Relaxed structures: Fm-3m Na2Te(110) on R-3c Al2O3(01-12)

2 cells of Na2Te(110) on 3 of Al2O3(01-12), with [1-10] along [01-1-1]; the film is strained by +0.1% and −1.4% in the plane and +0.5% along its normal. The learned potential PET-MAD placed the film on the substrate, for up to three pairs of terminations. DFT then relaxed up to 6 Å on each side of the interface, with the rest of the substrate held and the rest of the film rigid, and the same atoms of each slab alone.

The interface (60 Al, 32 Na, 90 O and 16 Te atoms), relaxed in r2SCAN+rVV10:
198
Lattice="0 5.1145 0 -14.2472 0 0 0 0 50.4" pbc="T T F"
O -11.106 1.017 7.138
O -6.357 1.017 7.138
O -1.608 1.017 7.138
O -10.264 3.575 7.14
O -5.515 3.575 7.14
O -0.766 3.575 7.14
Al -9.633 0.123 7.547
Al -4.884 0.123 7.547
Al -0.135 0.123 7.547
Al -11.737 2.68 7.547
Al -6.988 2.68 7.547
Al -2.239 2.68 7.547
O -13.317 1.597 8.053
O -8.568 1.597 8.053
O -3.819 1.597 8.053
O -12.803 4.154 8.053
O -8.053 4.154 8.053
O -3.304 4.154 8.053
Al -11.89 0.474 8.828
Al -7.141 0.474 8.828
Al -2.392 0.474 8.828
Al -14.229 3.032 8.829
Al -9.48 3.032 8.829
Al -4.731 3.032 8.829
O -11.137 2.291 9.278
O -6.388 2.291 9.278
O -1.639 2.291 9.278
O -10.233 4.849 9.278
O -5.484 4.849 9.278
O -0.735 4.849 9.278
O -12.609 0.562 10.554
O -7.86 0.562 10.554
O -3.111 0.562 10.554
O -13.511 3.118 10.555
O -8.762 3.118 10.555
O -4.013 3.118 10.555
Al -11.872 2.348 10.94
Al -7.122 2.348 10.94
Al -2.373 2.348 10.94
Al -9.499 4.905 10.941
Al -4.75 4.905 10.941
Al -0.001 4.905 10.941
O -10.418 1.233 11.648
O -5.669 1.233 11.648
O -0.92 1.233 11.648
O -10.953 3.791 11.648
O -6.203 3.791 11.648
O -1.454 3.791 11.648
Al -11.873 0.119 12.356
Al -7.124 0.119 12.356
Al -2.374 0.119 12.356
Al -9.498 2.676 12.356
Al -4.749 2.676 12.356
Al 0 2.676 12.356
O -12.6 1.909 12.711
O -7.851 1.909 12.711
O -3.102 1.909 12.711
O -13.52 4.466 12.711
O -8.771 4.466 12.711
O -4.022 4.466 12.711
O -11.145 0.206 14.057
O -6.396 0.206 14.057
O -1.647 0.206 14.057
O -10.225 2.763 14.057
O -5.476 2.763 14.057
O -0.727 2.763 14.057
Al -11.873 1.996 14.412
Al -7.124 1.996 14.412
Al -2.374 1.996 14.412
Al -9.498 4.553 14.412
Al -4.749 4.553 14.412
Al 0 4.553 14.412
O -13.327 0.881 15.12
O -8.578 0.881 15.12
O -3.829 0.881 15.12
O -12.793 3.438 15.12
O -8.044 3.438 15.12
O -3.295 3.438 15.12
Al -9.498 2.323 15.828
Al -4.749 2.323 15.828
Al 0 2.323 15.828
Al -11.873 4.881 15.828
Al -7.124 4.881 15.828
Al -2.374 4.881 15.828
O -11.145 1.556 16.183
O -6.396 1.556 16.183
O -1.647 1.556 16.183
O -10.225 4.114 16.183
O -5.476 4.114 16.183
O -0.727 4.114 16.183
O -13.52 2.411 17.529
O -8.771 2.411 17.529
O -4.022 2.411 17.529
O -12.6 4.968 17.529
O -7.851 4.968 17.529
O -3.102 4.968 17.529
Al -11.873 1.643 17.884
Al -7.124 1.643 17.884
Al -2.374 1.643 17.884
Al -9.498 4.201 17.884
Al -4.749 4.201 17.884
Al 0 4.201 17.884
O -10.413 0.532 18.577
O -5.671 0.527 18.593
O -0.924 0.525 18.572
O -10.948 3.084 18.575
O -6.206 3.085 18.596
O -1.456 3.081 18.566
Al -14.242 1.962 19.267
Al -9.49 1.97 19.317
Al -4.766 1.969 19.315
Al -11.863 4.526 19.272
Al -7.128 4.536 19.315
Al -2.389 4.513 19.263
O -12.6 1.206 19.67
O -7.845 1.204 19.704
O -3.12 1.189 19.673
O -4.027 3.75 19.677
O -13.514 3.756 19.656
O -8.754 3.754 19.698
O -0.754 2.029 20.926
O -11.125 4.58 20.922
O -1.651 4.556 20.917
O -10.199 2.042 20.993
O -5.482 2.039 21.026
O -6.386 4.595 20.999
Al -0.002 3.835 21.349
Al -11.827 1.311 21.372
Al -2.397 1.258 21.371
Al -9.486 3.797 21.439
Al -4.757 3.813 21.397
Al -7.152 1.315 21.453
O -13.348 0.141 22.101
O -12.833 2.716 22.116
O -3.31 2.707 22.116
O -3.81 0.122 22.158
O -8.561 0.16 22.201
O -8.057 2.736 22.252
Al -0.111 1.62 22.613
Al -11.803 4.214 22.583
Al -2.273 4.158 22.621
Al -7.034 4.228 22.705
Al -4.768 1.636 22.841
O -1.554 0.688 23.031
O -11.21 0.75 23.046
Al -9.634 1.608 22.993
O -10.359 3.339 23.121
O -0.774 3.286 23.098
O -6.315 0.751 23.189
O -5.552 3.323 23.204
Na -6.525 1.992 25.175
Na -4.822 4.368 25.199
Na -1.019 4.187 25.257
Te -3.294 1.777 25.444
Na -10.6 3.781 25.406
Te -9.234 1.199 25.645
Te -13.367 4.004 27.698
Na -11.528 1.402 27.802
Na -1.013 1.493 27.849
Te -6.239 4.053 28.006
Na -4.559 1.509 28.142
Na -7.896 1.495 28.222
Te -9.819 1.473 30.527
Te -2.695 1.473 30.527
Na -11.599 4.03 30.527
Na -8.038 4.03 30.527
Na -4.476 4.03 30.527
Na -0.914 4.03 30.527
Na -11.599 1.473 33.093
Na -8.038 1.473 33.093
Na -4.476 1.473 33.093
Na -0.914 1.473 33.093
Te -13.38 4.03 33.093
Te -6.257 4.03 33.093
Te -9.819 1.473 35.66
Te -2.695 1.473 35.66
Na -11.599 4.03 35.66
Na -8.038 4.03 35.66
Na -4.476 4.03 35.66
Na -0.914 4.03 35.66
Na -11.599 1.473 38.226
Na -8.038 1.473 38.226
Na -4.476 1.473 38.226
Na -0.914 1.473 38.226
Te -13.38 4.03 38.226
Te -6.257 4.03 38.226
Te -9.824 1.474 40.842
Te -2.7 1.474 40.842
Na -11.627 4.03 40.787
Na -8.025 4.03 40.784
Na -4.503 4.03 40.787
Na -0.902 4.03 40.784
Na -11.779 1.477 43.236
Na -7.883 1.479 43.237
Na -4.656 1.477 43.236
Na -0.759 1.479 43.237
Te -13.39 4.035 43.314
Te -6.267 4.035 43.314

The strained slab of Fm-3m Na2Te(110) alone (32 Na and 16 Te atoms), relaxed in r2SCAN+rVV10:
48
Lattice="0 5.1145 0 -14.2472 0 0 0 0 32" pbc="T T F"
Te -9.837 1.463 7.063
Te -2.714 1.463 7.063
Na -11.454 4.022 7.138
Na -8.228 4.02 7.141
Na -4.33 4.022 7.138
Na -1.104 4.02 7.141
Te -13.395 4.017 9.535
Te -6.271 4.017 9.535
Na -11.596 1.459 9.592
Na -8.072 1.459 9.59
Na -4.472 1.459 9.592
Na -0.948 1.459 9.59
Te -9.828 1.459 12.15
Te -2.705 1.459 12.15
Na -11.609 4.016 12.15
Na -8.047 4.016 12.15
Na -4.485 4.016 12.15
Na -0.924 4.016 12.15
Na -11.609 1.459 14.716
Na -8.047 1.459 14.716
Na -4.485 1.459 14.716
Na -0.924 1.459 14.716
Te -13.39 4.016 14.716
Te -6.266 4.016 14.716
Te -9.828 1.459 17.283
Te -2.705 1.459 17.283
Na -11.609 4.016 17.283
Na -8.047 4.016 17.283
Na -4.485 4.016 17.283
Na -0.924 4.016 17.283
Na -11.609 1.459 19.849
Na -8.047 1.459 19.849
Na -4.485 1.459 19.849
Na -0.924 1.459 19.849
Te -13.39 4.016 19.849
Te -6.266 4.016 19.849
Na -11.636 4.016 22.41
Na -8.035 4.016 22.407
Na -4.513 4.016 22.41
Na -0.911 4.016 22.407
Te -9.834 1.46 22.465
Te -2.71 1.46 22.465
Na -11.789 1.463 24.86
Na -7.892 1.465 24.86
Na -4.665 1.463 24.86
Na -0.769 1.465 24.86
Te -13.4 4.021 24.937
Te -6.276 4.021 24.937
